Relaxed structures from a DFT study of one Ne atom in amorphous SiBCN with 8% H (modelled as Si28B24N54C8H10)

They can include metastable forms, forms that only their symmetry keeps from distorting, and reference structures, such as a clean host or a free molecule. Many lattices were held, and may come from another functional. Learned potentials proposed many of the starting structures, and made any amorphous part.

A cell of the film with one added Ne (24 B, 8 C, 10 H, 54 N, 1 Ne and 28 Si atoms), relaxed in r2SCAN+rVV10:
125
Lattice="11.104 -0.0794 -0.009 -0.0814 11.1302 0.3757 -0.0096 0.3697 10.8631" pbc="T T T"
Si 5.937 3.832 0.315
N 5.599 5.487 0.292
N 10.895 7.186 0.252
C 2.481 7.537 0.472
N 3.841 10.149 0.503
N 9.081 8.943 0.552
B 8.118 7.819 0.719
N 10.781 3.314 0.751
N 2.267 4.778 0.784
N 10.939 10.322 1.143
H 5.464 5.83 1.251
B 2.2 6.142 1.259
Si 5.734 8.339 1.257
B 9.465 10.149 1.284
C 2.135 1.721 1.375
Si 3.913 2.251 1.391
Si 1.315 3.406 1.431
B 4.816 10.808 1.416
Si 2.928 9.008 1.591
N 8.946 0.029 1.77
Si 10.687 6.453 1.803
N 7.15 7.495 1.8
N 4.614 0.793 1.867
N 6.121 3.355 1.922
B 9.956 3.625 1.925
C 6.007 10.008 1.908
N 9.561 5.003 2.171
N 1.261 6.352 2.383
B 0.466 9.953 2.35
C 4.308 8.204 2.488
N 1.911 10.02 2.606
B 5.057 4.202 2.719
Si 2.077 0.539 2.833
N 3.893 3.364 2.762
N 9.909 7.49 2.824
Si 7.359 10.725 2.874
B 6.971 2.807 2.962
N 9.908 2.618 3.104
B 5.035 9.431 3.1
N 1.151 3.391 3.248
B 8.467 5.066 3.211
N 5.239 5.464 3.173
Si 10.025 0.112 3.262
B 0.181 2.318 3.334
B 9.573 8.777 3.355
N 0.469 0.962 3.476
N 10.643 9.68 3.472
Si 4.913 0.678 3.597
C 6.764 1.227 3.58
N 7.815 3.818 3.596
Si 7.318 7.458 3.591
Si 4.45 6.816 3.715
B 1.493 6.562 3.791
C 8.133 9.074 3.879
Si 2.759 2.95 3.956
B 9.832 6.603 3.971
N 3.19 1.211 4.071
N 8.428 6.179 4.167
N 4.895 10.096 4.397
N 2.834 6.558 4.512
N 8.926 0.112 4.614
Si 9.116 3.124 4.573
C 0.151 6.376 4.632
N 5.861 7.548 4.557
B 7.829 1.122 4.733
H 5.977 4.071 4.993
B 8.111 9.96 5.122
Si 0.635 4.585 5.163
N 2.322 3.897 5.332
Si 5.647 8.946 5.531
N 8.144 2.185 5.653
N 10.249 3.817 5.672
N 5.957 3.578 5.893
Si 2.876 5.439 5.855
H 0.783 9.195 6.137
N 7.094 9.73 6.11
B 7.334 3.196 6.307
Si 0.144 6.935 6.443
N 4.347 5.379 6.674
N 1.218 5.543 6.765
B 5.082 4.082 6.88
H 8.918 6.706 6.861
N 4.801 8.292 6.864
N 0.725 8.53 6.91
H 7.07 10.245 6.986
N 9.783 6.247 7.149
Si 9.66 4.504 7.219
N 7.995 4.013 7.359
H 4.134 8.886 7.359
Si 4.893 6.733 7.627
H 4.58 1.024 7.843
B 1.053 4.845 8.096
N 5.356 3.531 8.217
N 10.889 4.124 8.454
Si 6.794 4.487 8.544
N 6.327 6.204 8.473
Si 1.176 8.948 8.559
N 4.275 1.253 8.791
N 2.274 5.084 8.818
N 3.728 7.054 8.848
B 2.446 6.508 8.861
N 2.816 9.644 8.999
N 1.252 7.321 9.142
B 4.671 2.608 9.164
Ne 7.229 11.331 9.418
H 8.535 7.525 9.603
N 11.023 9.609 9.594
H 9.366 1.422 9.716
N 10.383 1.495 9.667
N 1.783 0.657 9.921
Si 11.013 3.109 9.91
Si 3.175 11.106 9.878
Si 3.724 8.367 9.961
N 1.604 3.055 10.082
N 7.281 3.971 10.108
Si 6.331 6.931 10.076
Si 2.808 4.282 10.206
N 7.97 7.328 10.428
N 5.41 8.402 10.412
Si 0.129 11.248 10.38
H 8.099 4.453 10.494
C 4.375 3.314 10.575
B 1.128 7.589 10.56
B 10.301 8.808 10.674
B 1.885 1.819 10.77

A cell of the film with one added Ne (24 B, 8 C, 10 H, 54 N, 1 Ne and 28 Si atoms), relaxed in r2SCAN+rVV10:
125
Lattice="11.104 -0.0794 -0.009 -0.0814 11.1302 0.3757 -0.0096 0.3697 10.8631" pbc="T T T"
N 10.907 7.18 0.243
Si 5.95 3.824 0.307
N 5.612 5.479 0.285
C 2.493 7.529 0.463
N 9.092 8.936 0.543
N 3.853 10.141 0.495
N 10.792 3.305 0.743
B 8.129 7.812 0.71
N 2.279 4.771 0.775
N 10.95 10.315 1.134
H 5.476 5.822 1.244
Si 5.745 8.33 1.25
B 2.212 6.135 1.25
B 9.476 10.142 1.275
C 2.147 1.714 1.367
Si 3.925 2.243 1.383
Si 1.326 3.398 1.422
B 4.828 10.8 1.409
Si 2.939 9 1.583
N 8.957 0.022 1.761
Si 10.699 6.446 1.795
N 7.162 7.487 1.791
N 4.626 0.785 1.859
N 6.133 3.347 1.914
B 9.968 3.617 1.918
C 6.018 9.999 1.902
N 9.574 4.995 2.163
B 0.477 9.947 2.341
N 1.273 6.345 2.375
C 4.318 8.196 2.481
N 1.922 10.013 2.597
B 5.069 4.194 2.711
Si 2.088 0.531 2.825
N 3.905 3.356 2.754
N 9.921 7.482 2.815
Si 7.37 10.718 2.866
B 6.983 2.799 2.955
N 9.92 2.61 3.096
B 5.046 9.423 3.093
N 1.163 3.384 3.24
B 8.479 5.058 3.203
N 5.251 5.456 3.165
Si 10.036 0.106 3.252
B 0.193 2.31 3.326
B 9.585 8.77 3.347
N 0.481 0.955 3.469
N 10.654 9.674 3.462
Si 4.925 0.671 3.589
C 6.775 1.22 3.574
N 7.827 3.81 3.588
Si 7.331 7.45 3.583
Si 4.462 6.808 3.707
B 1.505 6.555 3.782
Si 2.771 2.942 3.948
C 8.146 9.067 3.87
B 9.844 6.595 3.962
N 3.202 1.203 4.063
N 8.44 6.171 4.158
N 4.905 10.088 4.39
N 2.846 6.55 4.504
N 5.873 7.541 4.548
N 8.938 0.104 4.606
Si 9.128 3.116 4.566
C 0.163 6.368 4.623
B 7.84 1.114 4.726
H 5.989 4.065 4.985
B 8.124 9.952 5.113
Si 0.647 4.577 5.155
N 2.334 3.889 5.324
Si 5.659 8.939 5.523
N 8.156 2.177 5.647
N 10.26 3.81 5.664
Si 2.887 5.431 5.846
N 5.969 3.571 5.885
H 0.797 9.187 6.128
N 7.106 9.723 6.101
B 7.345 3.189 6.299
Si 0.156 6.928 6.434
N 4.359 5.372 6.666
N 1.229 5.536 6.757
B 5.094 4.074 6.871
H 8.93 6.7 6.852
N 4.813 8.283 6.856
N 0.737 8.523 6.901
H 7.08 10.241 6.976
N 9.795 6.241 7.141
Si 9.671 4.498 7.211
N 8.007 4.007 7.351
H 4.144 8.878 7.351
Si 4.905 6.725 7.619
H 4.587 1.019 7.832
B 1.065 4.838 8.088
N 5.367 3.524 8.209
N 10.9 4.118 8.446
Si 6.805 4.479 8.537
N 6.338 6.196 8.466
Si 1.188 8.941 8.55
N 4.285 1.246 8.782
N 2.286 5.076 8.81
N 3.74 7.047 8.839
B 2.458 6.501 8.852
N 2.828 9.636 8.991
N 1.264 7.314 9.134
B 4.682 2.6 9.155
Ne 7.307 0.284 9.301
H 8.547 7.514 9.595
N -0.071 9.682 9.593
H 9.38 1.415 9.683
N 10.396 1.488 9.653
N 1.795 0.649 9.915
Si 11.025 3.101 9.901
Si 3.187 11.099 9.87
Si 3.736 8.359 9.953
N 1.616 3.048 10.074
N 7.292 3.962 10.099
Si 6.342 6.923 10.069
Si 2.82 4.274 10.197
N 7.982 7.32 10.42
N 5.421 8.394 10.404
Si 0.141 11.241 10.37
H 8.11 4.444 10.486
C 4.388 3.306 10.567
B 1.14 7.582 10.552
B 10.312 8.802 10.665
B 1.896 1.812 10.762

A cell of the film with one added Ne (24 B, 8 C, 10 H, 54 N, 1 Ne and 28 Si atoms), relaxed in r2SCAN+rVV10:
125
Lattice="11.104 -0.0794 -0.009 -0.0814 11.1302 0.3757 -0.0096 0.3697 10.8631" pbc="T T T"
Si 5.967 3.823 0.316
N 5.63 5.478 0.294
N 10.924 7.179 0.252
C 2.51 7.529 0.472
N 3.871 10.139 0.505
N 9.109 8.938 0.551
B 8.146 7.814 0.718
N 10.812 3.305 0.751
N 2.297 4.77 0.784
N 10.968 10.314 1.145
H 5.493 5.821 1.252
B 2.229 6.134 1.259
Si 5.762 8.33 1.259
B 9.494 10.142 1.285
C 2.165 1.715 1.377
Si 3.944 2.243 1.394
Si 1.345 3.399 1.434
B 4.845 10.798 1.419
Si 2.957 8.999 1.593
N 8.975 0.021 1.772
Si 10.716 6.445 1.803
N 7.18 7.487 1.8
N 4.642 0.783 1.87
N 6.148 3.344 1.923
B 9.986 3.617 1.925
C 6.035 9.998 1.912
N 9.59 4.994 2.17
N 1.29 6.344 2.383
B 0.495 9.945 2.352
C 4.336 8.195 2.49
N 1.94 10.013 2.607
B 5.087 4.193 2.721
Si 2.106 0.531 2.835
N 3.922 3.355 2.766
N 9.938 7.482 2.824
Si 7.388 10.716 2.877
B 7 2.797 2.964
N 9.937 2.611 3.104
B 5.064 9.421 3.103
B 8.496 5.056 3.211
N 5.269 5.455 3.173
Si 10.054 0.103 3.264
B 0.21 2.31 3.334
N 1.18 3.383 3.251
B 9.603 8.768 3.357
N 0.498 0.954 3.476
N 10.673 9.672 3.474
Si 4.942 0.669 3.6
C 6.793 1.218 3.584
N 7.844 3.808 3.596
Si 7.348 7.449 3.592
Si 4.479 6.806 3.716
B 1.522 6.553 3.791
C 8.163 9.065 3.88
Si 2.788 2.94 3.959
B 9.862 6.594 3.971
N 3.218 1.201 4.074
N 8.457 6.169 4.166
N 4.923 10.086 4.4
N 2.863 6.547 4.512
N 8.956 0.102 4.617
Si 9.145 3.116 4.574
C 0.18 6.367 4.632
N 5.89 7.539 4.557
B 7.859 1.113 4.736
H 6.006 4.064 4.994
B 8.141 9.95 5.124
Si 0.664 4.576 5.164
N 2.351 3.886 5.336
Si 5.676 8.936 5.532
N 8.174 2.176 5.656
N 10.278 3.808 5.673
N 5.987 3.57 5.895
Si 2.904 5.429 5.856
H 0.811 9.188 6.137
N 7.124 9.719 6.111
B 7.363 3.188 6.307
Si 0.174 6.927 6.443
Ne 0.883 0.813 6.719
N 4.376 5.37 6.676
N 1.247 5.535 6.766
B 5.112 4.073 6.881
H 8.948 6.698 6.862
N 4.829 8.282 6.864
N 0.754 8.523 6.909
H 7.098 10.231 6.989
N 9.813 6.239 7.149
Si 9.689 4.496 7.22
N 8.025 4.006 7.359
H 4.16 8.876 7.358
Si 4.922 6.724 7.628
H 4.61 1.014 7.844
B 1.082 4.837 8.097
N 5.386 3.523 8.219
N 10.919 4.115 8.455
Si 6.823 4.479 8.545
N 6.355 6.197 8.475
Si 1.206 8.942 8.558
N 4.309 1.242 8.794
N 2.303 5.076 8.82
N 3.757 7.046 8.849
B 2.475 6.5 8.862
N 2.846 9.636 9
N 1.281 7.314 9.142
B 4.703 2.599 9.165
H 8.561 7.522 9.6
N -0.051 9.682 9.603
H 9.397 1.41 9.689
N 10.415 1.485 9.663
N 1.815 0.647 9.928
Si 11.043 3.099 9.91
Si 3.206 11.097 9.88
Si 3.753 8.358 9.962
N 1.635 3.045 10.081
N 7.311 3.964 10.108
Si 6.36 6.923 10.077
Si 2.838 4.272 10.206
N 7.998 7.323 10.427
N 5.438 8.393 10.414
Si 0.16 11.24 10.381
H 8.128 4.447 10.494
C 4.406 3.306 10.576
B 1.157 7.582 10.56
B 10.329 8.802 10.674
B 1.915 1.811 10.773

A cell of the film with one added Ne (24 B, 8 C, 10 H, 54 N, 1 Ne and 28 Si atoms), relaxed in r2SCAN+rVV10:
125
Lattice="11.104 -0.0794 -0.009 -0.0814 11.1302 0.3757 -0.0096 0.3697 10.8631" pbc="T T T"
Si 5.931 3.83 0.322
N 5.598 5.485 0.301
N 10.885 7.179 0.256
C 2.472 7.528 0.476
N 3.827 10.133 0.513
N 9.069 8.937 0.554
B 8.107 7.814 0.717
N 10.774 3.302 0.755
N 2.257 4.77 0.791
N 10.928 10.31 1.148
H 5.47 5.827 1.261
B 2.191 6.135 1.264
Si 5.724 8.329 1.259
B 9.455 10.141 1.288
C 2.128 1.715 1.381
Si 3.906 2.247 1.395
Si 1.306 3.398 1.438
B 4.807 10.796 1.417
Si 2.918 8.994 1.601
N 8.94 0.025 1.771
Si 10.679 6.444 1.806
N 7.141 7.484 1.797
N 4.608 0.785 1.863
N 6.114 3.347 1.926
B 9.95 3.615 1.929
C 5.999 9.998 1.908
N 9.556 4.993 2.174
N 1.253 6.345 2.388
B 0.457 9.944 2.355
C 4.301 8.194 2.495
N 1.902 10.011 2.612
B 5.052 4.191 2.724
Si 2.071 0.529 2.838
N 3.887 3.354 2.769
N 9.902 7.481 2.826
Si 7.353 10.718 2.871
B 6.968 2.798 2.962
N 9.902 2.608 3.109
B 5.034 9.421 3.104
B 8.462 5.057 3.214
N 5.233 5.453 3.177
Si 10.018 0.104 3.264
B 0.175 2.308 3.34
N 1.145 3.382 3.255
B 9.564 8.769 3.351
N 0.464 0.953 3.482
N 10.634 9.671 3.475
Si 4.914 0.668 3.589
C 6.764 1.218 3.574
N 7.81 3.81 3.597
Si 7.312 7.448 3.588
Si 4.443 6.805 3.719
B 1.486 6.554 3.795
C 8.123 9.069 3.865
Si 2.754 2.939 3.963
B 9.826 6.595 3.974
N 3.189 1.198 4.073
N 8.422 6.171 4.169
N 4.909 10.086 4.402
N 2.826 6.548 4.516
N 8.922 0.099 4.619
Si 9.11 3.116 4.576
C 0.144 6.367 4.636
N 5.857 7.531 4.557
B 7.828 1.113 4.729
H 5.985 4.124 5.003
B 8.117 9.938 5.119
Si 0.627 4.575 5.167
N 2.315 3.886 5.339
Si 5.658 8.926 5.534
N 8.135 2.177 5.654
N 10.241 3.808 5.676
N 5.962 3.609 5.892
Si 2.865 5.431 5.86
H 0.774 9.187 6.14
N 7.123 9.671 6.118
Ne 5.514 0.728 6.343
B 7.331 3.2 6.303
Si 0.136 6.928 6.446
N 4.332 5.375 6.683
N 1.209 5.535 6.77
B 5.075 4.081 6.883
H 8.91 6.698 6.864
N 4.802 8.286 6.868
N 0.716 8.523 6.913
H 7.115 10.159 7.008
Si 9.654 4.497 7.224
N 9.776 6.239 7.153
N 7.992 4.004 7.364
H 4.131 8.883 7.355
Si 4.883 6.727 7.632
H 4.473 1.044 7.872
B 1.045 4.838 8.101
N 5.344 3.511 8.215
N 10.881 4.117 8.459
Si 6.782 4.473 8.545
N 6.313 6.191 8.478
Si 1.164 8.943 8.563
N 4.234 1.258 8.833
N 2.264 5.08 8.825
N 3.716 7.054 8.849
B 2.436 6.505 8.865
N 2.802 9.643 9.007
N 1.241 7.316 9.147
B 4.652 2.609 9.181
H 8.523 7.527 9.597
N 11.008 9.601 9.596
H 9.35 1.419 9.691
N 10.368 1.488 9.667
N 1.76 0.646 9.938
Si 11.004 3.1 9.913
Si 3.151 11.099 9.9
Si 3.713 8.364 9.965
N 1.596 3.046 10.085
N 7.269 3.961 10.109
Si 6.322 6.924 10.077
Si 2.797 4.277 10.213
N 7.96 7.327 10.423
N 5.399 8.395 10.413
Si 0.108 11.239 10.385
H 8.09 4.442 10.49
C 4.368 3.321 10.585
B 1.118 7.583 10.565
B 10.289 8.8 10.677
B 1.87 1.812 10.778

A cell of the film with one added Ne (24 B, 8 C, 10 H, 54 N, 1 Ne and 28 Si atoms), relaxed in r2SCAN+rVV10:
125
Lattice="10.8707 -0.2289 -0.0519 -0.2231 10.5665 0.1916 -0.0563 0.1841 11.2328" pbc="T T T"
H 7.135 0.141 0.089
H 8.909 4.265 0.078
N 10.804 0.014 0.332
Si 4.985 7.101 0.445
N 2.233 1.039 0.617
N 3.283 4.324 0.62
H 2.527 3.66 0.722
Si 8.481 2.13 0.8
N 9.201 3.674 0.859
B 0.847 1.217 0.965
N 6.681 7.359 0.981
N 8.705 8.895 1.06
B 9.357 10.223 1.178
Si 5.676 2.996 1.527
N 3.857 6.822 1.644
N 8.999 0.742 1.711
N 6.963 1.947 1.669
N 4.173 10.14 1.698
Si 3.266 0.836 1.966
N 0.591 2.119 2.036
Si 3.916 5.122 2.041
B 9.306 4.273 2.181
Si 7.084 5.959 2.214
Si 7.573 8.444 2.328
N 4.323 2.188 2.5
C 5.777 4.618 2.462
N 8.681 5.479 2.555
Si 7.625 0.824 2.757
N 6.75 9.801 2.893
B 0.478 3.162 3.027
B 0.634 1.096 3.124
Si 5.048 9.667 3.123
N 10.047 3.541 3.19
Si 3.212 7.17 3.183
H 0.908 7.536 3.283
C 2.055 0.496 3.414
N 2.806 5.402 3.362
N 1.779 8.025 3.497
C 7.357 7.195 3.622
N 4.539 8.181 3.794
N 10.482 0.896 4.078
B 8.511 6.095 4.1
N 5.204 0.227 4.194
Si 4.748 1.837 4.194
N 7.905 1.775 4.192
B 2.318 1.861 4.314
Si 9.505 2.368 4.297
C 1.484 3.157 4.287
B 2.488 4.395 4.437
Si 6.222 4.506 4.423
Si 1.585 9.408 4.48
Si 5.835 7.406 4.626
N 5.218 5.839 4.88
N 9.749 6.619 4.85
N 7.821 4.986 4.977
H 10.401 5.839 4.971
N -0.038 9.483 5.133
B 0.108 0.325 5.26
N 3.393 1.776 5.287
C 5.763 2.894 5.283
H 5.059 10.329 5.294
B 7.098 2.019 5.407
N 3.269 4.503 5.62
B 0.659 2.559 5.679
B 4.036 5.756 5.665
N 10.171 2.829 5.838
Si 10.173 7.906 5.917
N 2.537 9.386 5.921
Si 2.842 0.467 6.282
N 6.089 8.067 6.25
C 0.98 1.118 6.393
B 7.942 5.138 6.448
Si 4.304 3.462 6.503
N 7.754 1.448 6.578
B 7.486 7.699 6.599
N 8.652 8.56 6.703
C 3.694 6.768 6.758
N 0.679 7.569 6.956
Si 2.388 8.015 7.015
Si 9.098 2.535 7.11
B 5.034 7.508 7.071
N 7.642 6.378 7.205
N 8.128 3.958 7.313
N 5.225 4.683 7.447
H 0.511 6.674 7.422
N 3.944 0.227 7.596
B 7.209 1.14 7.875
N 3.546 2.78 7.942
Si 0.347 0.747 8.147
B 4.285 5.735 8.082
Si 6.615 3.977 8.159
Si 8.586 9.255 8.315
Si 4.562 1.525 8.548
N 9.932 1.728 8.481
N 5.187 7.146 8.544
N 8.002 0.152 8.612
C 6.279 2.16 8.633
N 2.943 8.606 8.623
N 10.197 9.602 8.697
B 2.751 10.066 8.684
Si 6.972 6.662 8.8
H -0.032 9.046 8.847
B 2.943 3.687 8.918
N 1.827 0.305 9.053
N 3.389 5.053 9.205
B 8.772 1.238 9.291
B 4.158 8.109 9.257
N 6.955 5.096 9.514
N 7.781 8.078 9.469
N 2.044 2.974 9.787
N 4.182 0.891 10.141
B 6.719 2.432 10.117
Si 2.502 1.358 10.215
N 8.079 1.982 10.377
H 1.509 3.517 10.456
B 5.991 4.777 10.538
B 3.727 5.103 10.621
N 4.442 8.536 10.611
N 5.913 3.398 10.992
N 5.02 5.772 10.951
Si 7.429 8.713 11.063
N 6.363 10.074 11.17
H 0.09 10.3 11.204
Ne 1.12 8.029 11.271
Si 4.665 10.161 11.258

A cell of the film with one added Ne (24 B, 8 C, 10 H, 54 N, 1 Ne and 28 Si atoms), relaxed in r2SCAN+rVV10:
125
Lattice="10.8707 -0.2289 -0.0519 -0.2231 10.5665 0.1916 -0.0563 0.1841 11.2328" pbc="T T T"
H 7.136 0.142 0.093
H 8.911 4.267 0.078
N 10.81 0.004 0.342
Si 4.983 7.103 0.445
N 2.235 1.044 0.618
N 3.283 4.322 0.619
H 2.53 3.654 0.721
Ne 0.535 6.638 0.739
Si 8.481 2.132 0.799
N 9.203 3.676 0.858
B 0.85 1.215 0.968
N 6.678 7.36 0.982
N 8.705 8.892 1.062
B 9.358 10.22 1.18
Si 5.675 2.998 1.527
N 3.851 6.823 1.641
N 8.998 0.742 1.708
N 6.964 1.95 1.669
N 4.174 10.142 1.698
Si 3.267 0.837 1.967
N 0.589 2.119 2.036
Si 3.913 5.123 2.04
B 9.306 4.274 2.181
Si 7.082 5.96 2.214
Si 7.572 8.445 2.329
N 4.324 2.189 2.501
C 5.775 4.62 2.462
N 8.678 5.479 2.556
Si 7.626 0.826 2.756
N 6.75 9.802 2.894
B 0.479 3.163 3.026
B 0.633 1.096 3.124
Si 5.048 9.668 3.123
N 10.047 3.543 3.19
Si 3.209 7.171 3.183
H 0.907 7.533 3.291
C 2.054 0.496 3.414
N 2.804 5.403 3.361
N 1.778 8.025 3.5
C 7.356 7.195 3.623
N 4.539 8.181 3.792
N 10.481 0.897 4.079
B 8.509 6.095 4.1
N 5.203 0.227 4.195
Si 4.748 1.838 4.195
N 7.905 1.776 4.192
B 2.317 1.861 4.314
Si 9.505 2.37 4.297
C 1.484 3.157 4.287
B 2.487 4.396 4.437
Si 6.221 4.507 4.423
Si 1.584 9.409 4.482
Si 5.834 7.407 4.626
N 9.748 6.62 4.849
N 5.217 5.84 4.881
N 7.819 4.987 4.978
H 10.399 5.84 4.973
N -0.039 9.485 5.134
B 0.107 0.327 5.261
N 3.393 1.776 5.287
C 5.762 2.896 5.283
H 5.055 10.328 5.295
B 7.098 2.021 5.406
N 3.268 4.505 5.62
B 0.659 2.561 5.679
B 4.034 5.757 5.665
N 10.171 2.831 5.838
Si 10.172 7.908 5.916
N 2.536 9.388 5.923
Si 2.841 0.468 6.284
N 6.087 8.068 6.25
C 0.979 1.12 6.393
B 7.941 5.14 6.448
Si 4.304 3.464 6.503
N 7.754 1.45 6.578
B 7.484 7.7 6.599
N 8.651 8.561 6.703
C 3.693 6.77 6.758
N 0.677 7.569 6.955
Si 2.386 8.016 7.016
Si 9.098 2.537 7.11
B 5.032 7.509 7.071
N 7.64 6.38 7.205
N 8.127 3.96 7.314
N 5.224 4.684 7.447
H 0.509 6.674 7.421
N 3.942 0.228 7.598
B 7.208 1.142 7.874
N 3.546 2.781 7.942
Si 0.346 0.749 8.148
B 4.284 5.737 8.082
Si 6.614 3.979 8.16
Si 8.585 9.256 8.315
Si 4.561 1.526 8.548
N 9.932 1.729 8.481
N 5.185 7.148 8.544
N 8.001 0.154 8.611
C 6.278 2.161 8.633
N 2.941 8.607 8.625
N 10.195 9.604 8.697
B 2.749 10.066 8.686
Si 6.971 6.663 8.801
H -0.033 9.048 8.848
B 2.942 3.688 8.918
N 1.826 0.306 9.054
N 3.388 5.054 9.205
B 8.771 1.239 9.29
B 4.156 8.111 9.258
N 6.954 5.098 9.515
N 7.78 8.08 9.469
N 2.042 2.976 9.787
N 4.183 0.894 10.142
B 6.718 2.434 10.117
Si 2.502 1.36 10.216
N 8.079 1.984 10.376
H 1.508 3.519 10.456
B 5.99 4.778 10.538
B 3.726 5.102 10.621
N 4.443 8.539 10.611
N 5.913 3.399 10.992
N 5.019 5.773 10.951
Si 7.428 8.713 11.064
N 6.364 10.076 11.171
H 0.1 10.287 11.22
Si 4.666 10.163 11.258

A cell of the film with one added Ne (24 B, 8 C, 10 H, 54 N, 1 Ne and 28 Si atoms), relaxed in r2SCAN+rVV10:
125
Lattice="10.8707 -0.2289 -0.0519 -0.2231 10.5665 0.1916 -0.0563 0.1841 11.2328" pbc="T T T"
H 7.134 0.139 0.092
H 8.904 4.263 0.078
N 10.806 0.007 0.337
Si 4.982 7.1 0.443
N 2.232 1.041 0.617
N 3.285 4.318 0.618
H 2.533 3.649 0.721
Si 8.478 2.128 0.799
N 9.198 3.672 0.858
B 0.847 1.214 0.966
N 6.678 7.357 0.98
N 8.703 8.892 1.06
B 9.356 10.22 1.179
Si 5.673 2.995 1.526
N 3.851 6.82 1.64
N 8.997 0.739 1.71
N 6.961 1.945 1.668
N 4.172 10.14 1.696
Si 3.265 0.835 1.965
N 0.588 2.119 2.034
Si 3.912 5.12 2.039
B 9.304 4.271 2.179
Si 7.082 5.957 2.212
Si 7.57 8.443 2.328
N 4.322 2.187 2.5
C 5.774 4.617 2.46
N 8.678 5.478 2.554
Si 7.623 0.823 2.756
N 6.748 9.799 2.893
B 0.477 3.162 3.025
B 0.632 1.095 3.123
Si 5.046 9.665 3.121
N 10.045 3.541 3.189
Si 3.208 7.169 3.18
H 0.904 7.534 3.287
C 2.053 0.495 3.413
N 2.804 5.401 3.36
N 1.776 8.025 3.495
C 7.354 7.193 3.621
N 4.537 8.179 3.791
N 10.48 0.896 4.077
B 8.508 6.093 4.098
N 5.202 0.225 4.193
Si 4.746 1.836 4.193
N 7.904 1.774 4.191
B 2.316 1.86 4.313
Si 9.503 2.368 4.296
C 1.482 3.156 4.286
B 2.486 4.394 4.436
Si 6.22 4.504 4.422
Si 1.583 9.408 4.479
Si 5.833 7.405 4.624
N 9.747 6.619 4.847
N 5.216 5.837 4.879
N 7.819 4.985 4.976
H 10.399 5.838 4.967
N -0.04 9.483 5.132
B 0.106 0.325 5.259
N 3.391 1.774 5.286
C 5.761 2.893 5.282
H 5.056 10.326 5.293
B 7.096 2.018 5.406
N 3.266 4.503 5.619
B 0.657 2.559 5.678
B 4.033 5.755 5.663
N 10.169 2.828 5.837
Si 10.171 7.905 5.914
N 2.536 9.386 5.92
N 6.087 8.065 6.249
Si 2.84 0.466 6.282
C 0.978 1.117 6.392
B 7.94 5.137 6.446
Si 4.302 3.461 6.502
N 7.753 1.446 6.577
B 7.484 7.697 6.597
N 8.65 8.558 6.701
C 3.692 6.767 6.756
N 0.678 7.564 6.948
Si 2.386 8.014 7.013
Si 9.096 2.533 7.109
B 5.032 7.507 7.069
N 7.639 6.377 7.203
N 8.124 3.956 7.31
N 5.222 4.681 7.446
H 0.515 6.661 7.4
N 3.941 0.226 7.596
B 7.207 1.138 7.873
N 3.544 2.779 7.941
Si 0.345 0.746 8.146
B 4.281 5.734 8.081
Si 6.612 3.976 8.158
Si 8.584 9.253 8.313
Si 4.559 1.524 8.547
N 9.93 1.726 8.48
N 5.185 7.145 8.543
N 8 0.15 8.61
C 6.277 2.159 8.632
N 2.94 8.604 8.623
N 10.195 9.6 8.695
B 2.748 10.064 8.684
Si 6.97 6.66 8.799
H -0.034 9.044 8.847
B 2.94 3.685 8.917
N 1.825 0.304 9.052
N 3.384 5.052 9.204
B 8.77 1.235 9.289
Ne 10.564 5.186 9.35
B 4.155 8.108 9.255
N 6.954 5.094 9.513
N 7.779 8.077 9.468
N 2.04 2.973 9.785
N 4.181 0.891 10.141
B 6.717 2.431 10.116
Si 2.5 1.357 10.214
N 8.078 1.981 10.375
H 1.507 3.515 10.456
B 5.99 4.775 10.536
B 3.725 5.1 10.619
N 4.442 8.536 10.609
N 5.018 5.771 10.948
N 5.912 3.396 10.99
Si 7.427 8.711 11.062
N 6.362 10.074 11.169
H 0.095 10.29 11.214
Si 4.664 10.161 11.257
